Relaxed structures from a DFT study of self-trapped holes (a peroxide at charge +2) in amorphous In-Ga-Zn oxide (In:Ga:Zn = 1:3:6)

They can include metastable forms and reference structures, such as a clean host or a free molecule. Learned potentials proposed many of the starting structures, and made any amorphous part.

A periodic cell (Ga21In7O84Zn42, charge +1, net moment 1 μB), relaxed in HSE06:
154
Lattice="12.4726 0 0 0 12.4726 0 0 0 12.4726" pbc="T T T"
O 10.535 8.171 0.021
O 4.22 8.814 0.027
Zn 1.949 1.99 0.063
O 5.739 11.511 0.076
O 2.83 5.927 0.175
Ga 2.524 9.435 0.209
Zn 9.566 11.856 0.212
Ga 10.459 6.342 0.287
O 8.092 0.65 0.538
Ga 8.879 9.081 0.537
O 3.625 1.017 0.779
O 11.598 11.03 0.785
Zn 12.324 9.063 0.881
O 10.907 2.602 0.958
Zn 6.723 7.184 1.324
O 7.624 3.684 1.433
Zn 11.911 0.722 1.522
O 1.664 3.38 1.457
In 12.102 4.23 1.529
O 4.933 3.718 1.573
Zn 3.213 4.701 1.577
Zn 6.825 12.001 1.645
In 8.963 2.145 1.741
O 1.689 9.727 1.835
O 9.065 10.461 1.831
O 10.452 5.503 1.897
O 8.466 7.794 1.907
Zn 2.244 11.67 1.908
Ga 4.536 1.976 2.047
O 10.176 0.462 2.397
O 1.028 0.518 2.511
O 11.33 8.883 2.545
O 6.379 10.302 2.513
Ga 10.825 10.666 2.475
O 6.073 1.13 2.61
Ga 6.474 4.375 2.675
O 0.953 6.928 2.748
O 6.089 6.159 2.783
Zn 9.241 6.438 3.047
Zn 7.964 9.431 3.141
O 3.68 11.478 3.247
Zn 2.086 8.528 3.274
In 1.38 2.302 3.396
O 0.133 4.068 3.549
O 3.39 5.273 3.539
O 3.958 8.512 3.468
Ga 4.847 10.107 3.465
O 3.497 2.071 3.606
Ga 12.064 7.712 3.687
O 7.883 5.365 3.924
Zn 1.536 5.513 3.898
Zn 4.63 6.796 3.858
O 8.451 1.955 4.049
Ga 6.617 1.852 4.237
O 11.202 11.181 4.159
O 5.966 3.599 4.318
In 9.782 0.198 4.433
O 10.714 6.719 4.444
Zn 3.866 0.351 4.565
Zn 4.019 3.732 4.581
O 8.092 8.479 4.723
Zn 11.527 5.01 4.923
O 0.77 8.586 4.909
O 0.976 1.918 5.332
O 5.542 10.155 5.256
O 8.343 11.486 5.31
O 5.641 0.898 5.448
Zn 12.153 10.131 5.436
O 5.709 7.107 5.514
O 0.777 5.69 5.732
Zn 9.602 7.723 5.685
Ga 6.617 8.707 5.796
Zn 9.137 2.675 5.852
In 7.058 5.396 5.912
Zn 6.624 11.753 5.955
O 10.346 1.155 6.156
O 10.703 3.936 6.199
O 3.246 3.76 6.296
Zn 1.37 0.417 6.425
Zn 11.946 2.506 6.367
O 10.601 9.219 6.391
O 3.225 12.215 6.37
Zn 1.124 7.521 6.6
Zn 9.018 10.394 6.706
Zn 4.187 10.523 6.734
O 7.982 3.79 6.793
O 0.304 11.293 6.84
Ga 1.855 4.75 6.92
O 8.662 6.542 6.939
Zn 4.443 6.926 7.059
Zn 4.625 0.818 7.281
O 7.562 9.177 7.333
Zn 11.23 0.017 7.543
O 5.633 5.407 7.459
O 2.615 6.411 7.453
O 4.372 8.819 7.508
Zn 9.516 4.793 7.558
Zn 4.598 3.839 7.654
O 5.651 11.636 7.677
O 0.1 1.384 7.807
O 0.389 8.629 7.998
Ga 11.137 9.351 8.192
Ga 8.267 7.764 8.33
O 10.129 11.072 8.278
O 1.178 4.05 8.449
Zn 1.141 10.654 8.442
O 4.859 2.175 8.472
O 9.887 8.278 9.056
O 10.235 4.877 9.284
Ga 4.207 8.869 9.323
Zn 6.044 5.419 9.395
Zn 2.804 5.775 9.417
In 1.09 2.056 9.455
O 7.072 7.094 9.471
O 2.567 9.756 9.549
Ga 5.997 11.617 9.468
Zn 12.167 4.808 9.628
O 4.266 4.486 9.716
O 1.208 12.283 9.654
Zn 1.009 8.382 9.901
O 7.525 12.458 9.941
O 4.059 7.208 10.004
Zn 9.254 11.623 9.95
O 1.045 6.349 10.121
O 5.558 9.908 10.12
O 12.041 9.903 10.093
Ga 4.395 2.687 10.169
O 4.494 12.468 10.229
O 7.189 4.251 10.446
Zn 2.845 11.564 10.397
O 12.144 3.078 10.554
Ga 9.02 4.362 10.564
O 2.715 2.221 10.742
Zn 10.416 9.008 10.754
O 10.568 0.201 11.069
Zn 7.675 1.502 11.171
O 9.27 2.653 11.209
Zn 7.479 6.866 11.283
In 0.031 11.651 11.331
Ga 11.036 2.02 11.539
O 5.681 2.143 11.494
O 9.14 10.284 11.511
O 9.087 5.855 11.699
Zn 4.351 6.846 11.881
Ga 4.84 0.511 11.961
Ga 1.24 6.423 11.976
O 1.154 8.307 12.033
Ga 5.72 9.775 11.981
O 0.261 1.076 12.224
O 2.125 11.162 12.173
Zn 6.437 4.043 12.291
O 12.156 5.589 12.398
O 6.029 6.027 12.366
O 7.112 8.628 12.367
